Relaxed structures from a DFT study of gaseous Zn(allyl)Me; name: (allyl)(methyl)zinc

They can include metastable forms and fragments. An ion may have rearranged or come apart. Learned potentials proposed many of the starting structures.

The neutral form of Zn(allyl)Me (4 C, 8 H and 1 Zn atoms, singlet), relaxed in ωB97X-D3(BJ):
13
pbc="F F F"
Zn 0.327 1.039 0.41
C -1.291 -0.061 0.31
C -0.892 -1.482 0.057
C -0.877 -2.106 -1.128
H -1.863 0.029 1.249
H -1.928 0.322 -0.506
H -0.546 -2.047 0.935
H -1.212 -1.603 -2.044
H -0.538 -3.142 -1.223
C 1.953 2.099 0.475
H 2.45 2.132 -0.509
H 2.674 1.682 1.197
H 1.742 3.138 0.777

The cation of Zn(allyl)Me (4 C, 8 H and 1 Zn atoms, charge +1, doublet), relaxed in ωB97X-D3(BJ):
13
pbc="F F F"
Zn 0.331 0.862 0.38
C -1.549 -0.161 0.382
C -0.922 -1.398 0.141
C -0.69 -1.92 -1.136
H -1.883 0.086 1.399
H -2.045 0.368 -0.444
H -0.597 -1.992 1.006
H -1 -1.377 -2.035
H -0.219 -2.899 -1.264
C 1.918 1.953 0.39
H 2.413 1.889 -0.59
H 2.602 1.593 1.173
H 1.641 2.997 0.596

The anion of Zn(allyl)Me (4 C, 8 H and 1 Zn atoms, charge -1, doublet), relaxed in ωB97X-D3(BJ):
13
pbc="F F F"
Zn -0.108 1.22 1.111
C -1.175 -0.529 0.806
C -0.604 -1.14 -0.404
C -1.091 -1.11 -1.666
H -0.99 -1.132 1.712
H -2.251 -0.31 0.72
H 0.379 -1.62 -0.269
H -2.058 -0.644 -1.892
H -0.527 -1.529 -2.506
C 1.821 1.647 0.668
H 1.981 1.58 -0.425
H 2.498 0.912 1.147
H 2.126 2.654 0.998
